Relaxed structures: R-3 Zn2SiO4(11-20) on R-3c TeO3(11-20)

1 cell of Zn2SiO4(11-20) on 2 of TeO3(11-20), with [1-10-1] along [1-100]; the film is strained by +2.2% and −3.5% in the plane and +0.7% along its normal. The learned potential PET-MAD placed the film on the substrate, for up to three pairs of terminations. DFT then relaxed up to 6 Å on each side of the interface, with the rest of the substrate held and the rest of the film rigid, and the same atoms of each slab alone.

The interface (168 O, 18 Si, 32 Te and 36 Zn atoms), relaxed in r2SCAN+rVV10:
254
Lattice="-4.6021 7.096 0 -5.7602 -7.096 0 0 0 53.76" pbc="T T F"
O -3.741 -2.839 6.569
O -6.891 -0.716 6.582
O -1.71 -0.716 6.582
O -3.162 4.257 6.569
O -7.629 1.771 7.305
O -2.448 1.771 7.305
Te -2.952 -3.507 8.027
Te -7.701 -0.045 8.028
Te -2.52 -0.045 8.028
Te -2.373 3.589 8.027
O -6.386 -3.993 8.731
O -9.447 0.445 8.732
O -4.266 0.445 8.732
O -5.807 3.103 8.731
O -7.922 -1.776 8.915
O -2.741 -1.776 8.915
O -3.89 -4.126 9.57
O -6.762 0.578 9.569
O -1.581 0.578 9.569
O -3.311 2.97 9.57
O -5.331 -1.775 9.689
O -4.752 5.321 9.689
Te -5.499 -3.54 10.425
Te -10.336 -0.011 10.424
Te -5.155 -0.011 10.424
Te -4.92 3.556 10.425
O -5.617 -5.322 11.127
O -5.038 1.774 11.127
O -7.135 -3.043 11.278
O -8.7 -0.503 11.279
O -3.519 -0.503 11.279
O -6.556 4.053 11.278
O -4.521 -3.021 12.003
O -6.13 -0.524 12.006
O -0.948 -0.524 12.006
O -3.942 4.075 12.003
O -7.626 1.774 12.17
O -2.445 1.774 12.17
Te -2.88 -3.548 12.895
Te -7.772 0 12.895
Te -2.591 0 12.895
Te -2.301 3.548 12.895
O -7.916 -1.774 13.582
O -2.735 -1.774 13.582
O -6.442 -4.047 13.773
O -9.39 0.499 13.773
O -4.209 0.499 13.773
O -5.863 3.049 13.773
O -3.852 -4.047 14.459
O -6.8 0.499 14.459
O -1.619 0.499 14.459
O -3.273 3.049 14.459
O -5.326 -1.774 14.65
O -4.747 5.322 14.65
Te -5.471 -3.548 15.337
Te -5.181 0 15.337
Te 0 0 15.337
Te -4.892 3.548 15.337
O -5.615 -5.322 16.023
O -5.036 1.774 16.023
O -7.09 -3.049 16.214
O -8.743 -0.499 16.214
O -3.562 -0.499 16.214
O -6.51 4.047 16.214
O -4.499 -3.049 16.901
O -6.153 -0.499 16.901
O -0.972 -0.499 16.901
O -3.92 4.047 16.901
O -7.627 1.774 17.092
O -2.446 1.774 17.092
Te -2.88 -3.548 17.778
Te -7.772 0 17.778
Te -2.591 0 17.778
Te -2.301 3.548 17.778
O -7.916 -1.774 18.465
O -2.735 -1.774 18.465
O -6.442 -4.047 18.656
O -9.39 0.499 18.656
O -4.209 0.499 18.656
O -5.863 3.049 18.656
O -3.852 -4.047 19.342
O -6.8 0.499 19.342
O -1.619 0.499 19.342
O -3.273 3.049 19.342
O -5.326 -1.774 19.533
O -4.747 5.322 19.533
Te -5.471 -3.548 20.22
Te -5.181 0 20.22
Te 0 0 20.22
Te -4.892 3.548 20.22
O -5.615 -5.321 20.911
O -5.028 1.775 20.92
O -7.094 -3.05 21.11
O -8.735 -0.5 21.11
O -3.568 -0.505 21.119
O -6.515 4.061 21.092
O -4.504 -3.082 21.84
O -6.125 -0.514 21.786
O -0.975 -0.474 21.818
O -3.939 4.088 21.763
O -7.618 1.786 21.968
O -2.43 1.763 21.991
Te -7.728 0.01 22.661
Te -2.622 -0.005 22.709
Te -7.434 3.546 22.691
Te -2.357 3.557 22.657
O -7.877 -1.772 23.361
O -2.736 -1.781 23.392
O -9.341 0.624 23.526
O -6.503 -4.071 23.587
O -4.21 0.481 23.642
O -5.861 3.039 23.573
O -6.818 0.481 24.243
O -3.324 3.017 24.163
O -4.62 5.34 24.206
O -1.649 0.451 24.342
O -3.787 -4.022 24.392
O -5.317 -1.757 24.425
Te -5.475 -3.541 25.05
Te -10.288 -0.045 24.999
Te -5.21 -0.003 25.244
Te -4.872 3.663 25.188
O -5.769 -5.327 25.834
O -5.077 1.822 25.829
O -3.635 -0.465 26.228
O -6.196 4.354 26.182
O -9.205 -0.528 26.336
O -3.439 3.778 26.474
O -6.003 -3.002 26.706
O -6.327 -0.195 26.732
Zn -6.707 -5.026 27.835
Si -3.133 -0.34 27.828
Zn -5.862 1.432 27.848
Zn -7.934 -0.806 27.884
O -1.571 0.174 27.895
Si -3.659 3.709 28.099
Zn -5.031 -2.452 28.443
O -3.213 -1.828 28.483
O -5.039 3.065 28.538
O -4.195 0.579 28.613
O -7.387 2.381 28.584
O -2.393 2.938 28.739
O -3.637 5.168 28.746
O -5.361 -4.263 28.986
O -8.959 0.444 28.967
O -6.484 -1.389 29.067
Zn -6.535 4.015 29.238
Zn -4.85 6.574 29.238
Si -8.677 1.934 29.419
Zn -4.368 1.178 30.476
Zn -2.501 3.547 30.639
Si -6.367 -1.202 30.678
O -8.504 2.172 31.017
O -5.076 -2.105 31.134
O -0.296 -0.166 31.142
O -6.078 0.346 31.054
O -6.429 4.423 31.167
O -7.72 -1.814 31.347
O -4.256 2.949 31.257
O -2.906 0.23 31.392
O -7.012 -4.774 31.474
Zn -5.342 -3.902 31.821
Zn -3.331 -1.611 31.824
Si -1.441 0.76 31.852
Zn -9.24 -1 32.239
Zn -7.283 1.329 32.228
Si -5.367 3.706 32.197
O -6.138 2.607 33.111
O -4.53 4.729 33.158
O -8.28 0.181 33.428
O -1.247 0.633 33.462
O -4.998 -3.914 33.73
O -3.388 -1.795 33.779
Zn -6.046 -5.282 34.651
Si -4.16 -2.894 34.693
Zn -2.242 -0.516 34.662
Si -8.098 0.044 35.048
Zn -6.129 2.427 35.047
Zn -4.215 4.783 35.102
O -8.248 -1.519 35.497
O -6.63 0.599 35.459
O -3.074 -3.664 35.637
O -5.2 -2.155 35.713
O -9.311 0.9 35.727
O -4.386 2.958 35.704
O -3.426 0.524 35.804
O -1.711 2.567 35.795
O -5.663 5.756 35.956
Zn -6.945 -2.729 36.32
Zn -5.105 -0.31 36.267
Si -3.173 2.044 36.312
Zn -5 -5.976 37.629
Zn -3.163 -3.553 37.574
Si -1.174 -1.231 37.581
O -3.286 2.151 37.937
O -2.638 -1.752 38.095
O -0.92 0.289 38.087
O -4.905 -4.13 38.182
O -5.398 -0.088 38.169
O -4.565 4.95 38.189
O -7.035 -2.622 38.258
O -8.079 0.212 38.434
O -6.461 2.331 38.396
Zn -8.584 -1.615 38.847
Si -6.611 0.769 38.846
Zn -4.735 3.124 38.79
Si -5.946 -3.39 39.2
Zn -4.059 -1 39.243
Zn -2.102 1.329 39.231
O -6.717 -4.489 40.115
O -5.109 -2.367 40.162
O -3.099 0.181 40.431
O -6.428 0.634 40.466
O -4.419 3.182 40.733
O -8.57 -1.795 40.782
Zn -7.423 -0.516 41.665
Zn -5.467 1.814 41.655
Si -3.581 4.202 41.696
Zn -6.728 -4.556 42.099
Zn -4.802 -2.22 42.119
Si -2.917 0.098 42.051
O -1.445 0.689 42.311
O -3.076 -1.442 42.599
O -8.619 0.611 42.645
O -4.665 4.958 42.635
O -4.955 -4.047 42.712
O -2.504 3.526 42.677
O -4.101 0.964 42.774
O -6.872 2.623 42.788
Zn -4.519 6.834 42.968
O -6.259 -1.317 43.072
Si -8.346 2.093 43.231
Zn -6.322 4.414 43.42
Zn -2.711 3.833 44.614
Si -6.364 -1.167 44.707
Zn -4.28 1.284 44.703
O -0.549 -0.266 44.754
O -7.162 -4.698 44.907
O -8.481 2.059 44.87
O -4.427 3.146 45.124
O -7.886 -1.489 45.222
O -5.942 0.33 45.176
O -6.64 4.435 45.332
O -5.222 -2.185 45.405
Zn -3.43 -1.437 45.63
Si -1.308 0.904 45.595
Zn -5.427 -4.151 45.677
O -2.87 0.383 45.804
Zn -7.011 1.716 46.002
Zn -9.576 -0.657 46.176
Si -5.38 3.861 46.301
O -5.923 -5.915 46.749
O -4.55 4.974 47.063
O -6.064 2.709 47.197

The strained slab of R-3 Zn2SiO4(11-20) alone (72 O, 18 Si and 36 Zn atoms), relaxed in r2SCAN+rVV10:
126
Lattice="-4.6021 7.096 0 -5.7602 -7.096 0 0 0 33.6" pbc="T T F"
O -8.655 -1.862 6.549
O -4.402 2.961 6.699
O -4.194 -0.332 7.011
Si -3.56 4.075 7.449
Zn -5.127 1.479 7.567
Zn -7.702 -0.877 7.75
O -1.466 0.449 7.943
Zn -6.664 -4.831 8.125
Zn -4.673 -2.115 8.09
Si -3.03 -0.069 8.153
O -4.878 -4.076 8.349
O -2.287 3.498 8.401
O -6.817 2.32 8.529
O -8.768 0.508 8.577
O -4.499 4.783 8.648
O -2.933 -1.566 8.83
O -6.226 -1.22 8.873
O -3.773 1.107 9.001
Si -8.338 2.003 9.047
Zn -4.664 6.649 9.048
Zn -6.223 4.089 9.13
Zn -2.63 3.515 10.316
Si -6.357 -1.26 10.512
O -8.446 2.151 10.68
Zn -4.425 1.092 10.782
O -5.146 -2.22 11.022
O -7.83 -1.792 10.953
O -0.235 -0.129 10.973
O -7.029 -4.824 11.145
O -6.085 0.221 11.1
O -4.278 2.967 11.112
O -6.438 4.4 11.067
O -2.893 0.136 11.431
Zn -5.307 -4.044 11.632
Zn -3.372 -1.714 11.65
Si -1.422 0.732 11.697
Zn -9.236 -0.982 12.094
Zn -7.28 1.347 12.083
Si -5.364 3.724 12.052
O -6.134 2.625 12.966
O -4.527 4.747 13.013
O -8.276 0.198 13.283
O -1.244 0.651 13.317
O -4.995 -3.896 13.585
O -3.385 -1.777 13.634
Zn -6.042 -5.264 14.506
Si -4.156 -2.877 14.548
Zn -2.238 -0.499 14.517
Si -8.095 0.062 14.903
Zn -6.125 2.445 14.902
Zn -4.211 4.8 14.956
O -6.626 0.616 15.314
O -8.245 -1.501 15.352
O -3.071 -3.646 15.492
O -5.196 -2.138 15.568
O -9.307 0.917 15.581
O -1.708 2.585 15.649
O -4.382 2.975 15.559
O -3.423 0.542 15.659
O -5.659 5.773 15.811
Zn -5.101 -0.292 16.122
Zn -6.942 -2.711 16.175
Si -3.17 2.062 16.167
Zn -3.159 -3.535 17.429
Si -1.171 -1.214 17.436
Zn -4.997 -5.958 17.484
O -3.282 2.169 17.792
O -0.917 0.307 17.942
O -4.902 -4.112 18.037
O -2.634 -1.734 17.95
O -5.394 -0.071 18.024
O -4.561 4.968 18.044
O -7.032 -2.604 18.113
O -8.075 0.229 18.289
O -6.458 2.349 18.251
Zn -4.732 3.142 18.645
Zn -8.58 -1.597 18.702
Si -6.608 0.787 18.701
Si -5.943 -3.372 19.055
Zn -4.055 -0.982 19.098
Zn -2.099 1.347 19.086
O -6.713 -4.471 19.97
O -5.106 -2.349 20.017
O -3.095 0.198 20.286
O -6.425 0.651 20.321
O -8.566 -1.777 20.637
O -4.416 3.2 20.588
Zn -7.419 -0.499 21.52
Zn -5.463 1.832 21.51
Si -3.577 4.219 21.551
Si -2.914 0.116 21.906
Zn -6.725 -4.539 21.954
Zn -4.798 -2.202 21.974
O -1.441 0.707 22.166
O -3.072 -1.424 22.454
O -8.615 0.629 22.5
O -2.5 3.543 22.532
O -4.662 4.976 22.49
O -4.951 -4.029 22.567
O -4.098 0.982 22.629
O -6.869 2.641 22.642
Zn -4.516 6.852 22.823
O -6.255 -1.299 22.927
Si -8.343 2.111 23.087
Zn -6.319 4.432 23.275
Zn -2.707 3.851 24.469
Si -6.36 -1.149 24.562
O -0.546 -0.248 24.609
Zn -4.277 1.302 24.558
O -8.478 2.077 24.725
O -7.159 -4.681 24.762
O -5.939 0.347 25.031
O -4.424 3.164 24.979
O -7.883 -1.471 25.077
O -6.637 4.452 25.186
O -5.218 -2.167 25.26
Si -1.304 0.922 25.45
Zn -5.423 -4.133 25.532
Zn -3.426 -1.419 25.485
O -2.867 0.401 25.659
Zn -7.008 1.734 25.857
Zn -9.573 -0.639 26.031
Si -5.377 3.879 26.156
O -5.919 -5.898 26.604
O -4.547 4.992 26.918
O -6.06 2.727 27.052
